Relaxed structures from a DFT study of Cl at the Σ13 (431)[-111] symmetric tilt grain boundary in fcc Cu

They can include metastable forms and reference structures, such as a clean host or a free molecule. Learned potentials proposed many of the starting structures, and made any amorphous part.

A periodic cell (1 Cl and 203 Cu atoms), relaxed in r2SCAN with the first 30 atoms held:
204
Lattice="8.2576 5.2632 0 -2.0644 10.5264 0 0 0 24.3957" pbc="T T T"
Cu -0.011 1.46 0
Cu 4.099 2.841 0
Cu 1.796 4.2 0
Cu 4.048 5.269 0
Cu 2.053 6.723 0
Cu -0.03 8.105 0
Cu 6.164 8.105 0
Cu 3.86 9.463 0
Cu -0.081 10.531 0
Cu 6.112 10.532 0
Cu 4.118 11.986 0
Cu 5.925 14.727 0
Cu 0.014 5.767 1.167
Cu 6.208 5.767 1.167
Cu 2.079 11.029 1.167
Cu 2.089 2.034 1.319
Cu 4.154 7.297 1.319
Cu 6.218 12.56 1.319
Cu -0.046 3.351 1.593
Cu 2.018 8.614 1.593
Cu 4.084 13.877 1.593
Cu -0.046 3.351 22.803
Cu 2.018 8.614 22.803
Cu 4.084 13.877 22.803
Cu 2.089 2.034 23.076
Cu 4.154 7.297 23.076
Cu 6.218 12.56 23.076
Cu 0.014 5.767 23.229
Cu 6.208 5.767 23.229
Cu 2.079 11.029 23.229
Cu 4.135 4.705 2.213
Cu 0.008 9.973 2.212
Cu 6.197 9.972 2.205
Cu 0.053 0.902 2.386
Cu 2.118 6.163 2.381
Cu 4.181 11.435 2.388
Cu 0.015 7.606 2.741
Cu 6.207 7.605 2.743
Cu 2.079 12.867 2.753
Cu 4.097 9.031 3.049
Cu 2.036 3.759 3.061
Cu 6.164 14.29 3.06
Cu 0.021 5.152 3.499
Cu 6.216 5.154 3.51
Cu 2.088 10.423 3.515
Cu 2.089 1.34 3.798
Cu 4.152 6.607 3.792
Cu 6.217 11.872 3.792
Cu 0.005 2.732 4.121
Cu 2.07 8.002 4.109
Cu 4.136 13.265 4.132
Cu 6.188 9.408 4.542
Cu 4.127 4.14 4.567
Cu -0.005 9.401 4.558
Cu 2.084 5.573 4.839
Cu 0.022 0.308 4.854
Cu 4.151 10.845 4.852
Cu 0.015 6.99 5.189
Cu 6.211 6.991 5.198
Cu 2.087 12.259 5.216
Cu 4.129 8.418 5.535
Cu 2.067 3.136 5.551
Cu 6.192 13.668 5.558
Cu 0.011 4.546 5.9
Cu 6.205 4.55 5.933
Cu 2.07 9.812 5.927
Cu 4.14 5.992 6.242
Cu 6.204 11.255 6.244
Cu 0.015 11.239 6.252
Cu 0.018 2.122 6.6
Cu 2.077 7.404 6.567
Cu 4.152 12.668 6.624
Cu 6.196 8.819 6.941
Cu 4.141 3.544 6.997
Cu -0.002 8.795 6.975
Cu 2.076 4.956 7.295
Cu 4.124 10.24 7.314
Cu 6.194 15.479 7.322
Cu 0.011 6.383 7.598
Cu 6.216 6.395 7.622
Cu 2.093 11.649 7.631
Cu 2.098 2.511 8.02
Cu 4.13 7.824 7.991
Cu 6.205 13.066 8.054
Cu -0.003 3.927 8.334
Cu 2.048 9.203 8.393
Cu 4.127 14.472 8.418
Cu 4.158 5.391 8.657
Cu -0.006 10.617 8.676
Cu 6.172 10.65 8.664
Cu 2.067 6.799 8.989
Cu 0.072 1.509 9.077
Cu 4.174 12.058 9.122
Cu -0.009 8.163 9.448
Cu 6.227 8.219 9.352
Cu 4.148 2.956 9.464
Cu 1.989 4.281 9.709
Cu 4.05 9.68 9.794
Cu 6.155 14.88 9.818
Cu 0 5.785 9.947
Cu 6.271 5.867 9.997
Cu 2.066 11.129 9.994
Cu 4.276 7.349 10.432
Cu 2.114 1.894 10.556
Cu 6.267 12.4 10.615
Cu -0.055 3.224 10.84
Cu 2.038 8.457 10.87
Cu 4.116 13.746 10.899
Cu 0.004 10.003 11.028
Cu 6.12 9.974 11.016
Cl 3.401 5.411 11.252
Cu 0.337 1.095 12.176
Cu 1.939 3.665 12.243
Cu -0.087 5.25 12.18
Cu 6.426 5.235 12.204
Cu 0.046 7.685 12.219
Cu 6.218 7.658 12.224
Cu 4.122 9.04 12.228
Cu 2.15 10.474 12.187
Cu 4.39 11.57 12.163
Cu 2.08 12.868 12.234
Cu 6.249 14.293 12.2
Cu 2 6.228 12.979
Cu 4.187 4.688 13.33
Cu -0.019 10.019 13.371
Cu 6.115 9.998 13.382
Cu 4.118 13.724 13.5
Cu -0.062 3.231 13.563
Cu 2.043 8.559 13.601
Cu 6.237 12.408 13.798
Cu 2.098 1.888 13.864
Cu 4.17 7.195 13.908
Cu -0.004 5.778 14.429
Cu 6.186 5.825 14.401
Cu 2.065 11.066 14.414
Cu 2.041 4.318 14.64
Cu 4.072 9.621 14.642
Cu 6.142 14.871 14.592
Cu 4.129 2.906 14.952
Cu -0.024 8.169 14.967
Cu 6.186 8.184 14.994
Cu 0.027 1.486 15.299
Cu 4.165 12.022 15.285
Cu 2.081 6.777 15.373
Cu 4.111 5.364 15.7
Cu -0.018 10.618 15.724
Cu 6.183 10.627 15.731
Cu -0.012 3.905 16.043
Cu 4.115 14.446 16.001
Cu 2.04 9.193 16.057
Cu 6.19 13.046 16.344
Cu 2.068 2.509 16.372
Cu 4.128 7.795 16.395
Cu 0.002 6.371 16.79
Cu 6.201 6.374 16.771
Cu 2.078 11.648 16.769
Cu 2.053 4.941 17.098
Cu 4.122 10.218 17.091
Cu 6.179 15.466 17.072
Cu 4.122 3.536 17.413
Cu -0.016 8.786 17.425
Cu 6.184 8.794 17.438
Cu 0.007 2.108 17.793
Cu 2.068 7.383 17.813
Cu 4.139 12.651 17.775
Cu 4.129 5.972 18.139
Cu 0.002 11.227 18.146
Cu 6.194 11.24 18.152
Cu -0.003 4.532 18.485
Cu 6.191 4.537 18.467
Cu 2.062 9.807 18.483
Cu 2.058 3.125 18.845
Cu 6.183 13.654 18.838
Cu 4.119 8.397 18.858
Cu 0.009 6.978 19.203
Cu 6.202 6.978 19.195
Cu 2.077 12.246 19.187
Cu 0.01 0.296 19.542
Cu 4.142 10.833 19.547
Cu 2.079 5.561 19.553
Cu 4.119 4.131 19.837
Cu -0.013 9.39 19.842
Cu 6.18 9.395 19.846
Cu 0 2.721 20.272
Cu 2.065 7.991 20.279
Cu 4.13 13.253 20.264
Cu 2.084 1.328 20.598
Cu 4.147 6.594 20.6
Cu 6.213 11.859 20.604
Cu 0.016 5.143 20.893
Cu 6.209 5.144 20.888
Cu 2.081 10.413 20.89
Cu 2.031 3.752 21.333
Cu 4.094 9.022 21.339
Cu 6.158 14.28 21.329
Cu 6.204 7.598 21.649
Cu 2.076 12.86 21.643
Cu 0.011 7.597 21.652
Cu 0.051 0.894 22.01
Cu 2.116 6.158 22.014
Cu 4.18 11.426 22.012
Cu 4.13 4.694 22.189
Cu 0 9.96 22.188
Cu 6.193 9.961 22.191

A periodic cell (1 Cl and 203 Cu atoms), relaxed in r2SCAN with the first 30 atoms held:
204
Lattice="8.2576 5.2632 0 -2.0644 10.5264 0 0 0 24.3957" pbc="T T T"
Cu -0.011 1.46 0
Cu 4.099 2.841 0
Cu 1.796 4.2 0
Cu 4.048 5.269 0
Cu 2.053 6.723 0
Cu -0.03 8.105 0
Cu 6.164 8.105 0
Cu 3.86 9.463 0
Cu -0.081 10.531 0
Cu 6.112 10.532 0
Cu 4.118 11.986 0
Cu 5.925 14.727 0
Cu 0.014 5.767 1.167
Cu 6.208 5.767 1.167
Cu 2.079 11.029 1.167
Cu 2.089 2.034 1.319
Cu 4.154 7.297 1.319
Cu 6.218 12.56 1.319
Cu -0.046 3.351 1.593
Cu 2.018 8.614 1.593
Cu 4.084 13.877 1.593
Cu -0.046 3.351 22.803
Cu 2.018 8.614 22.803
Cu 4.084 13.877 22.803
Cu 2.089 2.034 23.076
Cu 4.154 7.297 23.076
Cu 6.218 12.56 23.076
Cu 0.014 5.767 23.229
Cu 6.208 5.767 23.229
Cu 2.079 11.029 23.229
Cu 4.131 4.701 2.203
Cu 0.002 9.962 2.206
Cu 6.197 9.966 2.21
Cu 0.051 0.898 2.382
Cu 2.117 6.164 2.385
Cu 4.18 11.424 2.385
Cu 0.014 7.599 2.747
Cu 6.207 7.603 2.744
Cu 2.078 12.863 2.743
Cu 2.033 3.76 3.059
Cu 4.098 9.02 3.067
Cu 6.162 14.284 3.061
Cu 0.02 5.15 3.508
Cu 6.212 5.15 3.504
Cu 2.084 10.408 3.505
Cu 2.086 1.336 3.786
Cu 4.152 6.599 3.793
Cu 6.216 11.864 3.795
Cu 0.003 2.731 4.119
Cu 2.068 7.99 4.125
Cu 4.133 13.256 4.116
Cu 4.12 4.136 4.542
Cu -0.009 9.395 4.55
Cu 6.186 9.399 4.559
Cu 0.016 0.308 4.842
Cu 2.082 5.567 4.849
Cu 4.148 10.829 4.851
Cu 0.017 6.983 5.203
Cu 6.208 6.989 5.196
Cu 2.078 12.246 5.189
Cu 2.059 3.136 5.543
Cu 6.191 13.663 5.549
Cu 4.126 8.395 5.559
Cu 0.004 4.543 5.924
Cu 6.197 4.545 5.91
Cu 2.07 9.8 5.916
Cu 4.136 5.979 6.244
Cu 0.005 11.24 6.234
Cu 6.202 11.245 6.253
Cu 0.01 2.13 6.597
Cu 2.082 7.376 6.61
Cu 4.146 12.651 6.592
Cu 4.123 3.542 6.936
Cu 0.002 8.796 6.962
Cu 6.192 8.803 6.975
Cu 2.059 4.951 7.321
Cu 4.129 10.21 7.317
Cu 6.187 15.48 7.298
Cu 0.021 6.383 7.625
Cu 6.204 6.387 7.609
Cu 2.081 11.646 7.596
Cu 2.061 2.528 8.011
Cu 4.144 7.789 8.048
Cu 6.206 13.062 8.031
Cu 4.124 14.456 8.348
Cu -0.009 3.932 8.385
Cu 2.07 9.156 8.358
Cu -0.027 10.619 8.648
Cu 4.124 5.368 8.659
Cu 6.189 10.639 8.673
Cu 0.006 1.505 9.054
Cu 2.116 6.753 9.112
Cu 4.16 12.029 9.067
Cu 4.111 2.935 9.35
Cu 0.017 8.182 9.419
Cu 6.194 8.186 9.43
Cu 2.029 4.341 9.807
Cu 4.1 9.639 9.808
Cu 6.179 14.906 9.787
Cu 2.034 11.012 9.908
Cu 0.028 5.824 9.989
Cu 6.2 5.818 9.975
Cu 2.042 1.878 10.458
Cu 6.269 12.451 10.529
Cu 4.197 7.196 10.576
Cu 4.178 13.838 10.759
Cu -0.012 3.198 10.865
Cu 2.062 8.469 10.871
Cu 4.115 4.817 11.013
Cu 0.016 10.003 11.028
Cu 6.241 10.011 11.021
Cu 0.349 1.05 12.191
Cu 2.1 3.718 12.198
Cu 0.151 5.21 12.2
Cu 6.322 5.268 12.201
Cu 2.37 6.29 12.188
Cu 0.05 7.643 12.192
Cu 6.254 7.677 12.193
Cu 4.191 9.044 12.197
Cu 2.203 10.454 12.201
Cu 4.652 11.528 12.19
Cl 2.534 12.724 12.196
Cu 6.23 14.294 12.198
Cu 4.111 4.817 13.385
Cu 0.013 9.998 13.369
Cu 6.237 10.007 13.374
Cu -0.015 3.193 13.529
Cu 2.058 8.464 13.523
Cu 4.178 13.838 13.638
Cu 4.196 7.194 13.813
Cu 2.04 1.875 13.934
Cu 6.266 12.447 13.862
Cu 0.022 5.82 14.409
Cu 6.196 5.816 14.425
Cu 2.029 11.012 14.489
Cu 2.024 4.339 14.588
Cu 4.094 9.637 14.584
Cu 6.177 14.904 14.61
Cu 4.108 2.935 15.044
Cu 0.014 8.179 14.977
Cu 6.189 8.185 14.966
Cu 0.004 1.503 15.342
Cu 2.113 6.749 15.282
Cu 4.156 12.027 15.329
Cu 4.12 5.367 15.738
Cu -0.03 10.617 15.749
Cu 6.183 10.637 15.722
Cu -0.014 3.93 16.013
Cu 2.063 9.154 16.037
Cu 4.122 14.454 16.049
Cu 4.14 7.788 16.346
Cu 2.058 2.528 16.383
Cu 6.203 13.06 16.363
Cu 0.018 6.38 16.77
Cu 6.201 6.386 16.789
Cu 2.076 11.645 16.799
Cu 2.055 4.949 17.075
Cu 4.123 10.208 17.078
Cu 6.183 15.478 17.099
Cu -0.003 8.794 17.435
Cu 6.186 8.802 17.423
Cu 4.122 3.542 17.46
Cu 0.009 2.129 17.798
Cu 2.079 7.375 17.784
Cu 4.144 12.649 17.803
Cu 6.201 11.243 18.142
Cu 4.133 5.979 18.153
Cu 0.003 11.24 18.162
Cu 0.002 4.541 18.473
Cu 6.195 4.543 18.487
Cu 2.065 9.799 18.478
Cu 4.121 8.394 18.837
Cu 6.188 13.66 18.848
Cu 2.057 3.135 18.853
Cu 0.016 6.981 19.191
Cu 6.207 6.987 19.199
Cu 2.079 12.245 19.205
Cu 2.08 5.567 19.546
Cu 4.146 10.829 19.544
Cu 0.015 0.308 19.554
Cu -0.011 9.394 19.846
Cu 6.185 9.398 19.838
Cu 4.12 4.135 19.855
Cu 0.003 2.73 20.278
Cu 2.067 7.989 20.27
Cu 4.133 13.254 20.28
Cu 2.086 1.335 20.609
Cu 4.151 6.599 20.602
Cu 6.216 11.861 20.599
Cu 0.019 5.149 20.887
Cu 6.212 5.15 20.892
Cu 2.083 10.408 20.89
Cu 2.032 3.76 21.338
Cu 4.098 9.019 21.329
Cu 6.159 14.284 21.335
Cu 0.012 7.598 21.648
Cu 6.206 7.6 21.65
Cu 2.079 12.863 21.652
Cu 0.051 0.898 22.016
Cu 2.116 6.164 22.012
Cu 4.182 11.421 22.012
Cu 4.131 4.701 22.192
Cu 0.001 9.961 22.189
Cu 6.197 9.963 22.187

A periodic cell (1 Cl and 203 Cu atoms), relaxed in r2SCAN with the first 30 atoms held:
204
Lattice="8.2576 5.2632 0 -2.0644 10.5264 0 0 0 24.3957" pbc="T T T"
Cu -0.011 1.46 0
Cu 4.099 2.841 0
Cu 1.796 4.2 0
Cu 4.048 5.269 0
Cu 2.053 6.723 0
Cu -0.03 8.105 0
Cu 6.164 8.105 0
Cu 3.86 9.463 0
Cu -0.081 10.531 0
Cu 6.112 10.532 0
Cu 4.118 11.986 0
Cu 5.925 14.727 0
Cu 0.014 5.767 1.167
Cu 6.208 5.767 1.167
Cu 2.079 11.029 1.167
Cu 2.089 2.034 1.319
Cu 4.154 7.297 1.319
Cu 6.218 12.56 1.319
Cu -0.046 3.351 1.593
Cu 2.018 8.614 1.593
Cu 4.084 13.877 1.593
Cu -0.046 3.351 22.803
Cu 2.018 8.614 22.803
Cu 4.084 13.877 22.803
Cu 2.089 2.034 23.076
Cu 4.154 7.297 23.076
Cu 6.218 12.56 23.076
Cu 0.014 5.767 23.229
Cu 6.208 5.767 23.229
Cu 2.079 11.029 23.229
Cu 4.119 4.68 2.199
Cu -0.009 9.935 2.204
Cu 6.182 9.943 2.206
Cu 0.045 0.872 2.375
Cu 2.111 6.149 2.382
Cu 4.177 11.405 2.385
Cu 6.197 7.582 2.744
Cu 0.011 7.579 2.756
Cu 2.075 12.846 2.751
Cu 2.023 3.744 3.06
Cu 4.085 8.996 3.079
Cu 6.155 14.256 3.074
Cu 0.004 5.119 3.503
Cu 6.2 5.117 3.496
Cu 2.071 10.383 3.509
Cu 4.135 6.571 3.79
Cu 0.008 11.836 3.771
Cu 6.204 11.828 3.8
Cu -0.012 2.698 4.104
Cu 2.059 7.962 4.137
Cu 4.123 13.217 4.126
Cu 4.101 4.103 4.544
Cu -0.015 9.36 4.561
Cu 6.164 9.353 4.558
Cu 0.001 0.264 4.841
Cu 2.06 5.539 4.854
Cu 4.126 10.786 4.861
Cu 0 6.938 5.199
Cu 6.181 6.941 5.183
Cu 2.061 12.208 5.199
Cu 2.037 3.101 5.525
Cu 4.105 8.349 5.577
Cu 6.185 13.61 5.561
Cu -0.027 4.496 5.914
Cu 6.159 4.485 5.898
Cu 2.046 9.755 5.947
Cu 4.098 5.927 6.247
Cu -0.005 11.194 6.212
Cu 6.177 11.177 6.258
Cu -0.023 2.073 6.564
Cu 2.057 7.334 6.633
Cu 4.149 12.597 6.602
Cu 4.11 3.485 6.965
Cu -0.021 8.749 6.983
Cu 6.153 8.734 6.989
Cu 2.017 4.914 7.323
Cu 4.098 10.149 7.344
Cu 6.129 15.404 7.276
Cu -0.008 6.328 7.608
Cu 6.144 6.309 7.579
Cu 2.119 11.612 7.598
Cu 2.061 2.543 7.938
Cu 6.194 12.989 8.047
Cu 4.117 7.693 8.08
Cu -0.048 3.852 8.358
Cu 2.047 9.074 8.396
Cu 4.08 14.371 8.36
Cu 4.043 5.277 8.68
Cu 6.152 10.575 8.682
Cu -0.195 1.515 9.035
Cu 4.184 11.987 9.13
Cu 2.091 6.672 9.176
Cl -0.251 11.038 9.209
Cu -0.005 8.005 9.441
Cu 4.102 2.848 9.471
Cu 6.135 8.132 9.494
Cu 1.978 4.196 9.813
Cu 4.081 9.518 9.791
Cu 6.024 14.727 9.815
Cu -0.027 5.661 9.933
Cu 6.086 5.721 9.917
Cu 2.163 10.987 9.944
Cu 4.163 7.105 10.728
Cu 6.266 12.383 10.698
Cu 2.054 8.425 10.926
Cu 4.071 13.677 10.937
Cu -0.016 3.116 10.963
Cu 4.052 4.693 11.042
Cu 6.147 9.981 11.045
Cu -0.021 9.741 11.092
Cu 2.199 1.707 11.324
Cu 6.219 5.278 12.137
Cu 0.043 5.28 12.161
Cu 4.124 9.113 12.214
Cu 2.104 10.588 12.175
Cu 6.173 14.34 12.24
Cu 2.066 3.906 12.254
Cu 6.213 7.717 12.301
Cu 0.032 7.678 12.371
Cu 2.164 13.029 12.409
Cu 2.288 6.365 12.471
Cu 4.374 11.617 12.452
Cu 0.104 1.044 12.708
Cu 4.14 4.854 13.393
Cu -0.001 10.124 13.389
Cu 6.196 10.087 13.381
Cu -0.005 3.342 13.589
Cu 2.063 8.609 13.566
Cu 4.151 13.868 13.602
Cu 2.136 2.008 13.877
Cu 4.199 7.26 13.853
Cu 6.261 12.495 13.883
Cu 0.052 5.884 14.388
Cu 6.249 5.891 14.379
Cu 2.112 11.16 14.411
Cu 2.062 4.441 14.646
Cu 4.115 9.7 14.614
Cu 6.19 14.949 14.641
Cu 4.154 3.006 15.005
Cu 0.02 8.258 14.983
Cu 6.209 8.252 14.987
Cu 0.064 1.573 15.322
Cu 2.129 6.843 15.288
Cu 4.192 12.097 15.307
Cu 4.16 5.449 15.739
Cu 0.026 10.702 15.745
Cu 6.217 10.693 15.736
Cu 0.016 3.995 16.034
Cu 6.21 4 16.042
Cu 2.078 9.262 16.026
Cu 2.093 2.594 16.379
Cu 4.155 7.861 16.367
Cu 6.219 13.115 16.379
Cu 0.041 6.439 16.766
Cu 6.236 6.441 16.771
Cu 2.104 11.709 16.782
Cu 2.087 5.018 17.091
Cu 4.148 10.275 17.086
Cu 6.216 15.536 17.098
Cu 4.145 3.596 17.439
Cu 0.016 8.851 17.432
Cu 6.209 8.851 17.433
Cu 0.032 2.175 17.797
Cu 2.097 7.441 17.782
Cu 4.159 12.702 17.793
Cu 4.159 6.033 18.155
Cu 0.028 11.291 18.158
Cu 6.221 11.29 18.153
Cu 0.022 4.59 18.475
Cu 6.216 4.591 18.48
Cu 2.085 9.853 18.474
Cu 4.139 8.444 18.848
Cu 2.075 3.182 18.851
Cu 6.203 13.704 18.853
Cu 0.031 7.024 19.191
Cu 6.225 7.026 19.196
Cu 2.094 12.291 19.2
Cu 2.097 5.61 19.546
Cu 4.16 10.87 19.547
Cu 0.033 0.343 19.551
Cu 4.135 4.173 19.845
Cu 0.005 9.432 19.843
Cu 6.199 9.434 19.841
Cu 0.014 2.764 20.275
Cu 2.078 8.027 20.269
Cu 4.142 13.289 20.275
Cu 2.096 1.37 20.602
Cu 4.161 6.633 20.601
Cu 6.225 11.894 20.601
Cu 0.032 5.18 20.885
Cu 6.224 5.179 20.888
Cu 2.095 10.442 20.886
Cu 2.04 3.785 21.346
Cu 4.104 9.046 21.344
Cu 6.167 14.309 21.347
Cu 0.017 7.62 21.653
Cu 6.21 7.621 21.655
Cu 2.081 12.886 21.658
Cu 0.056 0.918 22.009
Cu 2.12 6.185 22.006
Cu 4.185 11.445 22.009
Cu 4.142 4.727 22.183
Cu 0.013 9.988 22.182
Cu 6.208 9.988 22.182

A periodic cell (1 Cl and 204 Cu atoms), relaxed in r2SCAN with the first 30 atoms held:
205
Lattice="8.2576 5.2632 0 -2.0644 10.5264 0 0 0 24.3957" pbc="T T T"
Cu -0.011 1.46 0
Cu 4.099 2.841 0
Cu 1.796 4.2 0
Cu 4.048 5.269 0
Cu 2.053 6.723 0
Cu -0.03 8.105 0
Cu 6.164 8.105 0
Cu 3.86 9.463 0
Cu -0.081 10.531 0
Cu 6.112 10.532 0
Cu 4.118 11.986 0
Cu 5.925 14.727 0
Cu 0.014 5.767 1.167
Cu 6.208 5.767 1.167
Cu 2.079 11.029 1.167
Cu 2.089 2.034 1.319
Cu 4.154 7.297 1.319
Cu 6.218 12.56 1.319
Cu -0.046 3.351 1.593
Cu 2.018 8.614 1.593
Cu 4.084 13.877 1.593
Cu -0.046 3.351 22.803
Cu 2.018 8.614 22.803
Cu 4.084 13.877 22.803
Cu 2.089 2.034 23.076
Cu 4.154 7.297 23.076
Cu 6.218 12.56 23.076
Cu 0.014 5.767 23.229
Cu 6.208 5.767 23.229
Cu 2.079 11.029 23.229
Cu 4.126 4.681 2.192
Cu 0 9.941 2.2
Cu 6.191 9.938 2.199
Cu 0.057 0.871 2.364
Cu 2.119 6.145 2.374
Cu 4.183 11.397 2.373
Cu 0.019 7.582 2.744
Cu 6.211 7.581 2.735
Cu 2.083 12.846 2.735
Cu 2.036 3.741 3.048
Cu 4.102 8.995 3.07
Cu 6.165 14.254 3.057
Cu 0.02 5.12 3.491
Cu 6.214 5.115 3.484
Cu 2.087 10.381 3.499
Cu 4.154 6.569 3.778
Cu 0.03 11.834 3.777
Cu 6.22 11.821 3.78
Cu 0.013 2.695 4.093
Cu 2.078 7.957 4.119
Cu 4.141 13.21 4.107
Cu 4.128 4.098 4.524
Cu 6.191 9.35 4.547
Cu 0 9.359 4.545
Cu 0.027 0.259 4.812
Cu 2.085 5.529 4.833
Cu 4.156 10.785 4.849
Cu 0.025 6.938 5.183
Cu 6.212 6.938 5.166
Cu 2.094 12.207 5.176
Cu 2.079 3.1 5.524
Cu 6.2 13.594 5.53
Cu 4.136 8.347 5.557
Cu 0.012 4.493 5.89
Cu 6.211 4.48 5.871
Cu 2.082 9.749 5.908
Cu 4.136 5.921 6.218
Cu 0.024 11.199 6.22
Cu 6.217 11.169 6.238
Cu 0.029 2.079 6.527
Cu 2.095 7.321 6.599
Cu 4.167 12.578 6.6
Cu 4.15 3.487 6.918
Cu 0.016 8.729 6.942
Cu 6.195 8.725 6.969
Cu 6.215 15.393 7.249
Cu 2.067 4.892 7.295
Cu 4.139 10.15 7.329
Cu 0.048 6.318 7.591
Cu 6.182 6.302 7.553
Cu 2.113 11.589 7.571
Cu 2.105 2.458 8.014
Cu 4.143 7.693 8.039
Cu 6.243 12.949 8.006
Cu -0.001 3.861 8.325
Cu 2.071 9.079 8.345
Cu 4.173 14.365 8.304
Cu 4.096 5.287 8.644
Cu 0.033 10.554 8.608
Cu 6.207 10.553 8.665
Cu -0.06 1.45 8.85
Cu 2.14 6.7 9.146
Cu 4.262 11.965 9.163
Cu 4.256 2.862 9.311
Cu 0.028 8.089 9.399
Cu 6.162 8.1 9.447
Cu 2.025 4.265 9.742
Cu 6.167 14.715 9.7
Cu 4.102 9.481 9.755
Cu 0.015 5.74 9.928
Cu 6.113 5.661 9.888
Cu 2.155 10.951 9.866
Cu 6.305 12.426 10.706
Cu 2.635 2.018 10.773
Cu -0.081 3.41 10.843
Cu 4.217 7.072 10.766
Cu 2.08 8.449 10.901
Cu 4.119 13.761 10.919
Cu 4.03 4.603 11.02
Cu 0.095 9.871 10.984
Cu 6.097 10.027 11.024
Cl 0.547 1.172 11.05
Cu 2.102 10.658 12.14
Cu -0.037 5.393 12.185
Cu 6.013 5.382 12.18
Cu 4.09 9.168 12.199
Cu 6.158 14.377 12.237
Cu 2.004 3.934 12.252
Cu 0.026 7.781 12.327
Cu 6.175 7.824 12.349
Cu 2.248 6.411 12.402
Cu 4.377 11.686 12.394
Cu 2.155 13.06 12.526
Cu -0.136 1.005 13.176
Cu 4.02 4.872 13.414
Cu -0.012 10.113 13.394
Cu 6.14 10.129 13.385
Cu 2.042 8.648 13.546
Cu -0.037 3.429 13.632
Cu 4.152 13.937 13.61
Cu 4.158 7.276 13.825
Cu 2.088 2.035 13.943
Cu 6.26 12.525 13.861
Cu 0.016 5.905 14.425
Cu 2.071 11.175 14.398
Cu 6.134 5.863 14.477
Cu 4.08 9.705 14.62
Cu 2.005 4.444 14.678
Cu 6.179 14.919 14.719
Cu 4.138 3.025 15.031
Cu 0.009 8.266 14.997
Cu 6.177 8.259 14.988
Cu 2.106 6.861 15.277
Cu 4.17 12.111 15.279
Cu 0.008 1.616 15.456
Cu -0.009 10.726 15.749
Cu 6.185 10.7 15.74
Cu 4.1 5.448 15.774
Cu 2.054 9.275 16.027
Cu -0.02 4.021 16.085
Cu 6.185 3.99 16.09
Cu 2.073 2.619 16.43
Cu 4.131 7.862 16.366
Cu 6.197 13.102 16.397
Cu 6.191 6.443 16.83
Cu 0.02 6.454 16.788
Cu 2.084 11.716 16.778
Cu 2.055 5.034 17.117
Cu 4.125 10.282 17.084
Cu 6.187 15.538 17.146
Cu -0.007 8.866 17.433
Cu 6.182 8.853 17.443
Cu 4.121 3.6 17.467
Cu 2.08 7.454 17.785
Cu 4.14 12.695 17.804
Cu 0.007 2.19 17.856
Cu 4.131 6.037 18.181
Cu 0.007 11.303 18.166
Cu 6.203 11.287 18.162
Cu 0 4.602 18.505
Cu 6.192 4.587 18.513
Cu 2.069 9.862 18.477
Cu 2.057 3.196 18.886
Cu 4.122 8.45 18.852
Cu 6.187 13.701 18.868
Cu 0.017 7.035 19.2
Cu 6.205 7.028 19.228
Cu 2.078 12.292 19.206
Cu 0.018 0.344 19.578
Cu 2.08 5.62 19.563
Cu 4.146 10.869 19.552
Cu -0.006 9.439 19.844
Cu 4.117 4.175 19.864
Cu 6.184 9.433 19.852
Cu 0.003 2.768 20.304
Cu 2.067 8.033 20.274
Cu 4.129 13.284 20.285
Cu 2.086 1.373 20.61
Cu 4.149 6.636 20.614
Cu 6.216 11.892 20.605
Cu 0.022 5.186 20.895
Cu 6.213 5.175 20.903
Cu 2.087 10.443 20.889
Cu 4.096 9.048 21.348
Cu 2.031 3.792 21.367
Cu 6.162 14.306 21.354
Cu 0.012 7.622 21.656
Cu 6.203 7.622 21.669
Cu 2.075 12.885 21.664
Cu 0.053 0.913 22.021
Cu 2.116 6.188 22.014
Cu 4.181 11.443 22.012
Cu 4.135 4.725 22.193
Cu 0.012 9.985 22.185
Cu 6.201 9.987 22.187
